Relaxed structures from a DFT study of one Kr atom in amorphous AlN

They can include metastable forms, forms that only their symmetry keeps from distorting, and reference structures, such as a clean host or a free molecule. Many lattices were held, and may come from another functional. Learned potentials proposed many of the starting structures, and made any amorphous part.

A cell of the film with one added Kr (54 Al, 1 Kr and 54 N atoms), relaxed in r2SCAN+rVV10:
109
Lattice="10.9752 -0.1282 -0.0879 -0.1298 10.3361 -0.1407 -0.0897 -0.1391 10.4446" pbc="T T T"
Al 9.145 2.598 0.108
N 10.563 3.845 0.149
Al 2.726 6.683 0.067
N 6.028 5.406 0.164
N 5.493 2.477 0.282
N 10.855 8.132 0.315
Al 7.137 6.78 0.49
Al 0.706 2.506 0.575
N 3.692 8.278 0.692
Al 10.731 9.967 0.847
Al 3.724 2.55 0.899
Al 2.576 9.775 1.062
N 8.864 6.167 1.204
Al 7.545 9.271 1.192
N 6.314 0.145 1.251
N 1.54 6.012 1.366
Al 10.391 5.1 1.484
Al 6.681 1.932 1.735
N 3.447 0.986 1.837
N 8.399 2.532 1.793
Al 5.32 4.925 1.83
Al 0.837 7.665 1.869
N 6.662 7.774 2.014
N 9.135 9.983 2.114
Al 4.781 7.892 2.19
N 3.848 3.745 2.274
N 1.171 9.724 2.376
Al 5.001 0.344 2.581
N 0.517 2.252 2.577
Al 2.753 5.271 2.681
Al 7.83 6.489 2.729
Al 9.555 1.458 2.849
N 4.34 6.238 2.795
Al 1.981 1.147 3.028
N 6.837 4.921 3.066
Al 8.337 3.72 3.236
N 10.027 4.634 3.299
N 4.403 9.256 3.429
N 5.865 1.747 3.465
N 0.529 7.357 3.599
Al 8.882 9.173 3.761
Al 4.346 2.775 3.863
Al 0.547 3.697 3.914
Al 0.622 9.106 4.035
N 8.674 7.318 4.096
Al 5.443 5.656 4.219
Al 10.181 6.27 4.248
N 1.93 4.945 4.322
N 8.692 2.213 4.48
N 2.917 1.415 4.663
Al 5.673 8.993 4.698
N 7.389 9.744 4.83
Al 7.045 1.353 4.904
Al 3.294 9.906 4.884
N 10.239 9.675 5
N 4.819 4.137 5.082
Al 1.606 6.896 5.171
N 5.801 7.176 5.223
N 1.867 8.869 5.369
Al 7.531 7.561 5.474
N 0.453 3.006 5.625
Al 3.167 4.66 5.706
Kr 7.794 4.953 5.733
Al 9.746 2.281 6.11
N -0.134 6.391 6.091
N 4.583 9.439 6.136
Al 1.984 2.101 6.249
N 3.098 6.422 6.334
Al 8.825 9.702 6.26
Al 0.676 9.664 6.506
N 6.248 1.787 6.633
Al 0.109 4.595 6.601
Al 4.56 7.582 6.585
Al 5.204 3.36 6.765
N 8.183 8.093 7.039
N 3.282 3.24 7.089
N 9.212 0.92 7.288
N 9.614 3.69 7.369
Al 9.82 7.185 7.373
Al 5.293 0.301 7.482
N 1.304 0.902 7.564
N 10.665 8.848 7.845
Al 7.621 1.495 8.018
N 6.1 4.467 8.028
Al 2.332 6.171 7.979
N 1.13 4.79 8.123
Al 8.123 4.416 8.208
N 5.254 7.597 8.374
Al 10.579 0.45 8.505
Al 6.995 8.524 8.473
N 6.736 0.012 8.668
N 9.333 5.936 8.744
Al 2.571 3.789 8.765
Al 10.533 4.465 8.921
Al 5.152 5.792 8.95
N 2.213 7.651 8.95
N 4.098 0.105 9.015
Al 2.39 0.855 9.12
N 7.827 2.875 9.282
N 3.438 5.328 9.327
Al 3.83 8.567 9.255
Al 0.779 8.611 9.361
Al 6.226 3.622 9.756
Al 5.603 0.561 10.058
N 2.269 2.509 10.068
N 7.779 8.11 10.066
Al 9.315 7.076 10.217
N 1.361 10.13 10.163
N 10.221 0.996 10.28

A cell of the film with one added Kr (54 Al, 1 Kr and 54 N atoms), relaxed in r2SCAN+rVV10:
109
Lattice="10.9752 -0.1282 -0.0879 -0.1298 10.3361 -0.1407 -0.0897 -0.1391 10.4446" pbc="T T T"
Al 9.396 7.161 -0.143
N 5.536 2.457 0.142
Al 2.804 6.632 0.125
N 10.522 3.883 0.252
N 5.918 5.443 0.316
N -0.002 8.035 0.461
Al 7.031 6.822 0.56
N 3.613 8.266 0.822
Al 3.857 2.568 0.902
N 7.972 3.234 0.878
Al 1.26 3.747 0.897
Al 10.683 9.815 0.998
Al 2.452 9.818 1.129
N 6.676 0.238 1.163
N 1.8 5.616 1.338
N 8.684 6.178 1.252
Al 9.248 4.464 1.591
Al 7.509 9.088 1.55
N 3.646 0.919 1.744
Al 6.746 2.122 1.651
Al 0.591 6.933 1.8
Al 5.415 5.004 2.067
N 6.494 7.696 2.105
N 9.182 9.352 2.082
N 4.144 3.673 2.359
Al 4.625 7.829 2.377
N 1.118 10.174 2.436
Al 5.175 0.324 2.572
N 1.463 3.039 2.566
Kr 9.683 1.698 2.741
Al 2.804 4.952 2.858
Al 7.795 6.555 2.872
Al 2.212 1.414 2.983
N 4.263 6.177 3.065
N 6.038 1.768 3.398
N 6.897 4.997 3.356
N 9.86 4.61 3.469
N 0.558 7.379 3.528
N 4.587 9.292 3.523
Al 8.906 9.159 3.841
Al 0.527 3.786 3.915
Al 0.665 9.193 3.891
Al 4.539 2.756 3.969
N 8.664 7.36 4.244
Al 10.176 6.323 4.305
Al 5.488 5.656 4.44
Al 8.257 4.162 4.566
N 1.849 5 4.61
N 3.11 1.451 4.693
Al 5.852 8.907 4.843
N 7.428 9.891 4.82
Al 6.991 1.357 4.946
Al 3.417 9.924 4.909
N 10.282 9.883 5.01
N 4.885 4.112 5.228
Al 1.684 6.96 5.16
N 8.44 2.438 5.299
N 1.904 8.915 5.272
N 5.88 7.135 5.419
N 0.424 2.903 5.606
Al 10.05 1.504 5.664
Al 7.658 6.874 5.733
Al 3.25 4.694 5.822
N 8.206 5.192 6.083
N -0.006 6.472 6.108
Al 2.073 2.072 6.25
N 4.652 9.405 6.228
Al 0.44 4.662 6.347
Al 8.644 9.618 6.299
N 3.113 6.455 6.424
Al 0.744 9.63 6.502
N 6.189 1.754 6.716
Al 4.575 7.566 6.687
Al 5.23 3.338 6.92
N 3.274 3.252 7.129
N 8.151 8.032 7.082
Al 8.051 2.138 7.196
N 9.312 0.802 7.267
Al 9.852 7.166 7.357
Al 5.365 0.288 7.567
N 1.347 0.883 7.579
Al 7.986 4.848 7.829
N 10.749 8.759 7.832
Al 2.237 6.165 8.017
N 0.959 4.691 8.119
N 6.171 4.385 8.244
Al 6.893 8.325 8.431
Al 10.599 0.279 8.518
N 8.789 3.276 8.5
N 5.218 7.482 8.498
Al 2.528 3.759 8.744
N 9.312 6.004 8.738
N 6.721 -0.152 8.791
Al 10.325 4.46 8.984
N 2.239 7.616 9.034
N 4.044 0.07 9.075
Al 5.089 5.665 9.066
Al 2.325 0.902 9.235
N 3.353 5.29 9.287
Al 0.785 8.534 9.409
Al 3.817 8.544 9.35
Al 8.025 -0.219 10.044
Al 6.526 3.696 10.043
Al 5.505 0.561 10.098
N 2.326 2.616 10.145
N 7.778 8.183 10.124
N 9.654 0.591 10.159
Al 9.207 2.429 10.159
N 1.176 10.143 10.171

A cell of the film with one added Kr (54 Al, 1 Kr and 54 N atoms), relaxed in r2SCAN+rVV10:
109
Lattice="10.9752 -0.1282 -0.0879 -0.1298 10.3361 -0.1407 -0.0897 -0.1391 10.4446" pbc="T T T"
N 1.51 10.103 -0.112
Al 2.808 6.612 0.064
N 5.675 2.51 0.243
N 10.494 3.859 0.217
N 5.996 5.379 0.216
N 10.859 7.983 0.323
Al 7.045 6.815 0.536
Al 0.714 2.596 0.612
N 3.751 8.137 0.799
Al 3.921 2.704 0.927
Al 10.821 9.904 0.897
N 8.703 6.074 1.185
Al 7.628 9.285 1.218
N 1.77 5.825 1.295
Al 2.571 9.527 1.333
N 6.514 0.24 1.36
N 3.516 0.954 1.648
N 8.495 2.687 1.568
Al 9.376 4.418 1.634
Al 6.794 2.064 1.813
Al 0.564 7.048 1.759
Al 5.447 4.923 1.976
N 6.697 7.807 2.08
N 9.185 10.01 2.089
N 3.975 3.756 2.345
Al 4.826 7.847 2.283
N 1.163 9.954 2.458
Al 5.095 0.36 2.562
N 0.516 2.395 2.566
Al 9.513 1.581 2.744
Al 2.864 5.264 2.688
Al 7.825 6.483 2.809
N 4.45 6.214 2.938
Al 2.003 1.282 2.961
N 6.933 4.901 3.299
N 9.894 4.704 3.406
N 5.865 1.804 3.458
N 0.524 7.378 3.506
N 4.488 9.265 3.45
Al 8.77 9.17 3.735
Al 0.492 3.879 3.845
Al 4.359 2.776 3.931
Al 0.567 9.137 3.921
N 8.646 7.325 4.173
N 1.943 5.006 4.273
Al 10.183 6.356 4.266
N 8.706 2.115 4.437
Al 8.386 4.005 4.352
Al 5.512 5.598 4.362
N 2.928 1.515 4.581
N 7.325 9.846 4.742
Al 5.821 8.811 4.755
Al 3.351 9.884 4.843
Al 7.01 1.338 4.879
N 10.121 9.734 4.928
N 4.793 4.123 5.132
Al 1.643 6.984 5.135
N 1.819 8.949 5.289
N 5.96 7.019 5.399
N 0.21 3.269 5.573
Al 3.139 4.735 5.671
Al 7.75 6.746 5.722
Al 10.088 1.588 5.771
Al 1.783 2.32 6.073
N 8.525 4.902 6.067
N -0.028 6.574 6.094
N 4.665 9.311 6.141
Al 8.556 9.618 6.169
N 3.09 6.471 6.328
Al 0.514 9.686 6.362
Al 10.747 4.654 6.463
N 6.114 1.752 6.632
Al 4.633 7.498 6.652
Al 5.115 3.362 6.781
N 0.616 1.145 6.974
N 3.115 3.363 7.01
N 8.184 8.002 7.026
N 9.045 0.868 7.162
Al 9.888 7.29 7.381
Al 5.387 0.161 7.54
Kr 3.004 0.657 7.486
Al 7.976 4.618 7.82
Al 7.559 1.544 7.866
Al 2.262 6.152 7.939
N 10.75 8.893 7.866
N 6.041 4.49 8.004
N 0.919 4.75 8.116
Al 10.488 0.471 8.346
N 5.308 7.527 8.452
Al 7.045 8.472 8.48
N 6.873 0.004 8.668
Al 2.456 3.737 8.721
N 9.356 5.924 8.677
N 8.022 3.027 8.943
Al 5.094 5.73 8.98
N 2.275 7.607 8.989
N 3.371 5.253 9.237
Al 10.687 4.829 9.321
N 4.357 -0.096 9.421
Al 3.938 8.454 9.418
Al 0.835 8.576 9.382
Al 6.398 3.671 9.707
Al 5.864 0.539 10.148
Al 2.849 0.735 10.103
N 7.775 8.09 10.102
N 10.344 0.981 10.17
N 2.35 2.528 10.16
Al 9.25 7.007 10.239
Al 9.122 2.377 10.283

A cell of the film with one added Kr (54 Al, 1 Kr and 54 N atoms), relaxed in r2SCAN+rVV10:
109
Lattice="10.9752 -0.1282 -0.0879 -0.1298 10.3361 -0.1407 -0.0897 -0.1391 10.4446" pbc="T T T"
N 1.522 10.131 -0.025
Al 2.874 6.678 0.071
N 5.7 2.547 0.209
N 6.037 5.404 0.196
N 10.539 3.819 0.278
N -0.104 8.113 0.418
Al 7.075 6.84 0.504
Al 0.764 2.567 0.75
N 3.784 8.225 0.773
Al 3.949 2.673 0.96
Al -0.123 9.999 1.09
N 1.795 5.826 1.236
N 8.732 6.057 1.163
Al 7.666 9.296 1.191
N 6.564 0.248 1.27
Al 2.616 9.647 1.44
N 3.737 0.887 1.468
N 8.499 2.701 1.583
Al 9.397 4.404 1.677
Al 0.57 7.009 1.74
Al 6.806 2.075 1.751
Al 5.446 4.937 1.944
N 6.722 7.818 2.042
N 9.188 9.982 2.152
N 4.008 3.772 2.329
Al 4.847 7.876 2.26
Al 5.158 0.353 2.516
N 1.159 9.938 2.551
N 0.414 2.401 2.698
Al 2.866 5.243 2.665
Al 9.477 1.584 2.771
Al 7.794 6.429 2.765
N 4.435 6.24 2.898
N 6.89 4.886 3.27
N 5.931 1.805 3.401
N 4.51 9.287 3.436
N 9.856 4.704 3.459
N 0.506 7.241 3.486
Al 1.474 1.168 3.649
Al 8.692 9.039 3.736
Al 4.416 2.769 3.877
Al 0.516 8.976 3.919
Al 0.44 3.931 3.963
N 8.528 7.213 4.163
N 1.98 4.959 4.284
Al 5.485 5.632 4.339
Al 10.122 6.362 4.327
Al 8.33 4.044 4.372
N 3.116 1.535 4.544
N 8.701 2.151 4.471
Al 7.015 1.345 4.847
Al 5.777 8.861 4.785
Al 3.332 9.9 4.829
N 7.313 9.857 4.766
N 10.011 9.182 4.99
N 4.822 4.127 5.122
Al 1.659 6.923 5.139
N 1.847 8.839 5.245
N 0.712 0.99 5.418
N 5.895 7.066 5.404
Al 10.122 1.777 5.688
Al 3.185 4.725 5.7
Al 7.68 6.742 5.745
N 0.247 3.424 5.79
Al 1.929 2.374 5.885
N 8.457 4.941 6.075
N -0.015 6.598 6.128
Al 8.594 9.574 6.125
N 4.58 9.387 6.166
Al 0.45 9.653 6.179
N 3.099 6.44 6.358
N 6.19 1.779 6.604
Al 10.78 4.762 6.655
Al 4.581 7.548 6.661
Al 5.168 3.369 6.768
N 3.168 3.299 7.045
N 8.168 7.999 7.05
N 9.259 0.872 7.154
Al 9.893 7.327 7.355
Al 5.359 0.244 7.508
Kr 2.151 0.66 7.77
Al 7.648 1.559 7.812
Al 8.008 4.631 7.828
N 10.776 8.953 7.873
N 6.076 4.51 8.002
Al 2.301 6.174 7.981
N 1.001 4.79 8.223
N 5.303 7.579 8.45
Al 7.024 8.488 8.465
N 6.918 0.036 8.616
Al 10.092 0.158 8.648
N 9.456 5.904 8.668
Al 2.528 3.759 8.778
N 8.073 3.024 8.927
Al 5.137 5.767 8.97
N 2.301 7.663 8.978
N 4.325 0.04 9.168
N 3.428 5.298 9.255
Al 0.872 8.609 9.434
Al 3.936 8.552 9.378
Al 10.805 4.859 9.454
Al 6.431 3.692 9.688
Al 5.828 0.585 10.094
N 7.829 8.105 10.064
Al 2.9 0.746 10.159
N 2.352 2.544 10.217
Al 9.28 6.993 10.221
N 10.27 0.917 10.286
Al 9.141 2.401 10.315

A cell of the film (54 Al and 54 N atoms), relaxed in r2SCAN+rVV10:
108
Lattice="10.9752 -0.1282 -0.0879 -0.1298 10.3361 -0.1407 -0.0897 -0.1391 10.4446" pbc="T T T"
Al 9.136 2.62 0.088
N 10.561 3.856 0.115
Al 2.718 6.668 0.068
N 5.521 2.483 0.25
N 6.019 5.399 0.176
N 10.855 8.129 0.321
Al 7.14 6.773 0.512
Al 0.704 2.513 0.563
N 3.693 8.257 0.71
Al 3.744 2.544 0.888
Al 10.737 9.968 0.851
Al 2.584 9.768 1.072
N 8.865 6.161 1.217
Al 7.548 9.265 1.21
N 6.322 0.142 1.25
N 1.55 6.004 1.38
Al 10.387 5.085 1.488
Al 6.685 1.935 1.73
N 3.468 0.976 1.84
N 8.396 2.559 1.78
Al 5.336 4.916 1.864
Al 0.84 7.658 1.874
N 6.678 7.761 2.046
N 9.137 9.966 2.128
Al 4.79 7.872 2.214
N 3.861 3.738 2.266
N 1.177 9.724 2.38
Al 5.02 0.327 2.591
N 0.521 2.251 2.563
Al 2.771 5.266 2.694
Al 9.539 1.454 2.826
N 4.371 6.221 2.844
Al 7.845 6.467 2.76
Al 1.988 1.143 3.024
N 6.873 4.914 3.148
Al 8.342 3.719 3.294
N 10.038 4.627 3.314
N 5.862 1.752 3.452
N 4.45 9.235 3.457
N 0.525 7.36 3.602
Al 8.866 9.15 3.786
Al 4.339 2.758 3.859
Al 0.557 3.683 3.913
Al 0.618 9.111 4.037
N 8.67 7.266 4.154
N 1.933 4.935 4.325
Al 5.491 5.611 4.27
Al 10.198 6.255 4.271
N 8.673 2.198 4.443
N 2.925 1.407 4.663
Al 5.732 8.946 4.73
N 7.392 9.789 4.824
Al 7.028 1.36 4.891
Al 3.324 9.893 4.889
N 10.232 9.654 5.011
N 4.811 4.112 5.08
Al 1.62 6.923 5.177
N 5.845 7.104 5.302
N 1.875 8.883 5.366
N 0.441 3.001 5.63
Al 7.574 7.38 5.569
Al 3.165 4.656 5.708
Al 9.684 2.339 6.038
N -0.091 6.446 6.104
N 4.608 9.402 6.147
Al 1.977 2.101 6.248
Al 8.787 9.733 6.24
N 3.094 6.416 6.346
Al 0.073 4.631 6.542
Al 0.671 9.669 6.504
N 6.233 1.786 6.631
Al 4.564 7.559 6.619
Al 5.211 3.368 6.749
N 3.275 3.244 7.089
N 9.427 3.876 7.083
N 8.188 8.107 7.059
N 9.223 0.971 7.262
Al 9.839 7.215 7.379
Al 5.302 0.29 7.481
N 1.309 0.903 7.567
N 10.67 8.867 7.859
Al 7.624 1.526 7.995
N 6.098 4.529 7.975
Al 8.039 4.507 8.049
Al 2.285 6.153 7.975
N 1.068 4.751 8.107
N 5.252 7.6 8.406
Al 10.573 0.458 8.489
Al 6.995 8.531 8.494
N 6.759 0.027 8.664
N 9.306 5.971 8.732
Al 2.54 3.774 8.756
Al 10.455 4.505 8.893
N 4.106 0.094 9.019
Al 5.128 5.798 8.962
N 2.202 7.637 8.957
Al 2.395 0.847 9.122
N 7.876 2.949 9.208
N 3.411 5.314 9.312
Al 3.822 8.56 9.269
Al 0.78 8.616 9.371
Al 6.267 3.642 9.735
Al 5.616 0.557 10.054
N 2.274 2.5 10.07
N 7.771 8.107 10.087
Al 9.31 7.08 10.228
N 1.37 10.127 10.175
N 10.215 1.002 10.271

A cell of the film with one added Kr (54 Al, 1 Kr and 54 N atoms), relaxed in r2SCAN+rVV10:
109
Lattice="10.7429 0.1716 0.0752 0.1705 10.4716 0.0191 0.0749 0.0191 10.5014" pbc="T T T"
N 8.533 3.526 0.146
Al 6.919 4.603 0.13
Kr 10.145 8.122 0.442
Al 7.005 7.586 0.49
Al 3.683 3.32 0.626
N 5.294 6.773 0.654
N 2.337 7.841 0.751
N 7.966 6.007 0.925
Al 4.155 8.218 0.978
Al 2.321 6.03 1.102
N 0.364 5.52 1.224
Al 8.7 0.197 1.304
N 5.549 3.803 1.257
N 7.631 9.073 1.527
N 2.143 0.085 1.685
N 10.594 2.633 1.713
N 5.159 0.714 1.881
Al 0.79 3.963 2.029
Al 8.8 3.037 2.052
N 2.468 3.123 2.06
Al 5.171 5.557 2.104
Al 1.33 8.974 2.055
N 7.788 1.543 2.163
Al 1.358 1.595 2.347
Al 6.036 2.262 2.255
N 10.201 10.034 2.54
Al 6.191 9.586 2.62
N 3.425 5.752 2.696
N 4.473 8.721 2.723
Al 8.102 5.842 2.799
Al 3.864 10.496 2.812
Al 0.232 6.32 3.037
Al 8.778 8.898 3.167
N 8.614 4.154 3.542
N 6.377 5.821 3.526
N 9.231 7.115 3.503
N 1.505 7.75 3.499
Al 2.752 4.264 3.589
Al 3.451 7.326 3.746
N 0.777 4.614 3.822
Al 7.563 1.178 4.02
N 0.879 1.512 4.144
N 6.207 2.449 4.124
Al 10.262 0.405 4.22
N 7.272 9.781 4.18
Al 6.795 4.171 4.388
N 3.814 0.498 4.621
Al 10.225 3.253 4.596
N 9.066 1.7 4.916
N 3.402 3.201 4.922
Al 2.394 1.626 5.142
Al 4.827 2.057 5.205
N 10.062 9.23 5.157
Al 6.002 6.54 5.265
Al 9.157 7.408 5.338
N 4.549 7.699 5.307
Al 0.956 8.11 5.255
Al 0.916 5.192 5.65
N 2.646 5.841 5.667
Al 4.073 9.472 5.738
N 5.826 4.794 5.998
Al 6.902 9.205 5.964
Al 3.769 4.481 6.198
N 10.682 6.863 6.16
N 7.491 7.367 6.238
N 2.298 8.894 6.318
N 10.71 3.837 6.392
Al 8.974 1.675 6.733
Al 3.249 7.22 6.707
Al 9.663 9.78 6.807
N 2.401 1.423 7.017
N 7.95 10.497 7.016
N 5.309 2.274 7.11
N 5.383 9.713 7.075
N 10.511 0.748 7.385
Al 1.254 2.837 7.438
Al 1.74 10.335 7.354
Al 6.41 3.814 7.487
Al 6.145 0.751 7.624
N 2.868 3.908 7.737
N 8.188 2.964 7.823
Al 9.669 4.182 7.953
Al 10.45 7.107 8.025
Al 3.696 2.282 8.11
Al 7.471 6.572 8.155
N 9.701 8.843 8.368
N 3.958 7.305 8.454
N 9.181 5.846 8.637
N 1.276 6.545 8.717
Al 5.183 8.683 8.663
Al 7.975 9.574 8.809
N 6.289 5.087 8.903
Al 1.938 4.868 9.006
N 0.415 3.456 9.052
N 6.951 8.086 9.142
Al 10.659 10.322 9.091
N 1.727 9.791 9.167
N 6.743 0.722 9.422
Al 2.294 7.918 9.359
Al 8.047 2.045 9.513
Al 4.684 5.945 9.565
N 3.768 1.793 9.949
N 9.474 0.919 10.153
N 4.505 9.549 10.171
Al 2.767 0.135 10.328
N 3.239 4.965 10.332
Al 10.348 2.604 10.422
Al 5.244 0.635 10.523
Al 9.587 5.443 10.525

A cell of the film with one added Kr (54 Al, 1 Kr and 54 N atoms), relaxed in r2SCAN+rVV10:
109
Lattice="10.7429 0.1716 0.0752 0.1705 10.4716 0.0191 0.0749 0.0191 10.5014" pbc="T T T"
Al 5.027 0.648 0.095
N 8.479 3.471 0.12
Al 10.536 6.736 0.185
Al 6.922 7.576 0.304
Al 3.665 3.271 0.711
N 5.356 6.707 0.657
N 2.547 7.681 0.699
Al 7.803 0.354 0.833
N 8.427 6.432 0.814
N 10.546 8.51 0.853
Al 4.27 8.186 0.98
Al 2.538 5.935 1.215
N 5.328 3.705 1.439
N 0.667 5.639 1.402
N 7.478 9.079 1.358
N 10.554 2.637 1.712
N 2.207 10.469 1.733
Al 9.005 8.099 1.799
Al 1.462 8.674 1.805
N 5.112 0.664 1.932
Al 8.718 3.029 1.974
N 2.405 3.09 2.106
Al 0.752 3.971 2.062
Al 5.246 5.437 2.083
N 7.66 1.569 2.173
Al 1.314 1.581 2.399
Al 5.904 2.272 2.352
N 4.481 8.686 2.731
N 3.527 5.722 2.807
Al 8.221 5.813 2.776
Al 6.184 9.563 2.76
Al 3.807 10.437 2.842
Kr 10.003 10.362 2.781
Al 0.385 6.345 3.143
N 9.344 7.168 3.372
N 8.641 4.146 3.487
N 6.486 5.86 3.46
N 1.562 7.811 3.526
Al 2.78 4.203 3.602
Al 3.49 7.347 3.752
N 0.791 4.611 3.871
Al 7.533 1.199 4.058
N 0.871 1.593 4.224
N 6.2 2.496 4.196
N 7.036 9.964 4.323
Al 6.804 4.204 4.371
N 3.754 0.512 4.638
Al 10.163 3.339 4.609
N 8.97 1.833 5.016
N 3.414 3.212 4.997
Al 10.43 0.691 5.174
Al 2.401 1.657 5.212
Al 6.033 6.614 5.17
Al 9.164 7.696 5.156
Al 4.838 2.046 5.257
N 4.549 7.747 5.318
Al 0.995 8.161 5.311
N 10.143 9.336 5.362
Al 0.885 5.217 5.672
N 2.594 5.881 5.765
Al 4.03 9.532 5.791
N 5.835 4.879 5.978
Al 6.846 9.296 5.994
N 10.627 6.913 6.109
N 7.493 7.494 6.108
Al 3.729 4.52 6.242
N 10.705 3.883 6.404
N 2.296 8.912 6.439
Al 3.308 7.257 6.682
Al 8.799 1.664 6.807
N 10.509 0.834 7.106
N 2.379 1.392 7.097
N 5.322 9.76 7.139
Al 9.69 9.756 7.065
N 5.304 2.299 7.205
N 7.929 10.499 7.19
Al 1.214 2.816 7.433
Al 6.397 3.88 7.476
Al 1.625 10.34 7.512
Al 6.089 0.752 7.758
N 8.123 3.001 7.84
N 2.824 3.925 7.77
Al 9.666 4.163 7.935
Al 7.355 6.653 7.87
Al 10.301 7.038 7.956
Al 3.647 2.298 8.165
N 8.972 5.806 8.427
N 3.886 7.233 8.47
N 9.671 8.751 8.573
Al 5.083 8.675 8.654
N 6.369 5.205 8.836
Al 7.966 9.557 8.874
N 0.396 3.389 9.033
N 0.96 6.474 9.049
N 6.864 8.1 9.013
Al 1.866 4.761 9.107
N 1.645 9.698 9.269
Al 2.29 7.829 9.383
Al 7.986 2.148 9.493
Al 4.742 5.847 9.599
N 6.728 0.731 9.651
Al 10.604 9.737 9.896
N 3.667 1.76 9.99
Al 7.988 5.117 9.971
N 9.353 0.831 10.128
N 4.48 9.542 10.182
N 3.254 4.896 10.343
Al 2.697 0.095 10.365
Al 10.283 2.592 10.414

A cell of the film with one added Kr (54 Al, 1 Kr and 54 N atoms), relaxed in r2SCAN+rVV10:
109
Lattice="10.7429 0.1716 0.0752 0.1705 10.4716 0.0191 0.0749 0.0191 10.5014" pbc="T T T"
Al 4.917 0.682 0.165
Al 10.501 6.791 0.214
Al 6.955 7.667 0.244
N 8.252 3.614 0.316
N 5.389 6.687 0.553
Al 7.698 0.471 0.696
Al 3.558 3.223 0.69
N 8.514 6.551 0.697
N 2.558 7.663 0.714
Al 4.294 8.161 0.93
N 10.571 8.574 0.953
Al 2.545 5.912 1.189
N 0.678 5.588 1.316
N 5.358 3.606 1.366
N 7.452 9.159 1.369
N 10.516 2.492 1.474
Al 0.664 3.867 1.842
Al 8.977 8.199 1.779
Al 1.449 8.676 1.813
N 2.199 10.417 1.756
Al 8.806 2.918 1.94
N 5.04 0.712 2.007
Al 5.303 5.474 2.049
N 2.344 3.033 2.072
N 7.687 1.479 2.244
Al 1.191 1.504 2.264
Al 5.916 2.248 2.494
Al 6.168 9.638 2.638
Al 8.233 5.773 2.724
N 4.525 8.661 2.698
N 3.554 5.676 2.789
Al 3.768 10.423 2.883
Al 0.387 6.309 3.014
N 6.531 6.156 3.251
N 9.381 7.153 3.254
N 8.842 4.104 3.385
Al 2.71 4.162 3.51
N 1.558 7.753 3.486
Al 3.453 7.361 3.668
N 0.8 4.618 3.789
Al 7.514 0.979 4.064
N 0.814 1.586 4.12
N 6.253 2.443 4.303
N 6.938 9.747 4.332
Al 6.151 7.508 4.442
Al 10.373 3.319 4.49
N 3.727 0.559 4.645
Al 7.71 3.519 4.741
Al 9.104 7.907 4.882
N 3.318 3.257 5.005
Al 10.373 0.713 5.067
N 8.856 1.857 5.073
Al 2.338 1.651 5.186
N 4.44 7.839 5.231
N 10.182 9.377 5.164
Al 4.82 2.106 5.348
Al 1.012 8.075 5.267
Al 0.597 5.282 5.566
N 7.493 7.612 5.825
Al 4.002 9.607 5.828
N 2.219 6.06 5.882
Kr 5.245 5.287 6.129
N 10.247 6.881 6.08
Al 6.864 9.355 6.191
N 10.81 3.81 6.307
Al 2.963 4.484 6.292
N 7.8 4.464 6.271
N 2.244 8.91 6.426
Al 8.211 6.163 6.707
Al 3.288 7.313 6.673
N 10.571 0.781 6.992
Al 8.873 1.58 6.962
Al 9.776 9.675 6.955
N 2.399 1.365 7.08
N 5.387 2.331 7.215
N 5.314 9.849 7.178
N 7.989 10.482 7.243
Al 1.121 2.694 7.517
Al 1.642 10.308 7.507
Al 6.839 3.605 7.656
Al 9.595 4.113 7.722
N 2.672 3.842 7.89
Al 6.168 0.822 7.976
Al 10.355 7.024 8.001
Al 3.664 2.294 8.164
N 8.441 2.755 8.225
N 9.018 5.788 8.349
N 3.951 7.221 8.441
N 9.872 8.723 8.478
Al 5.178 8.703 8.678
Al 8.278 9.592 8.93
N 0.222 3.354 9.012
N 6.293 4.635 9.149
N 0.973 6.464 9.092
N 6.939 8.406 9.092
Al 1.694 4.671 9.21
N 1.677 9.663 9.258
Al 2.341 7.792 9.382
Al 4.753 5.753 9.565
N 6.499 1.28 9.867
Al 9.576 2.47 9.888
Al 8.085 5.249 9.882
Al 10.673 9.684 9.931
N 9.179 0.479 10.012
N 3.55 1.754 9.998
N 4.452 9.561 10.199
N 3.23 4.854 10.337
Al 2.653 0.078 10.365
Al 6.572 3.196 10.386
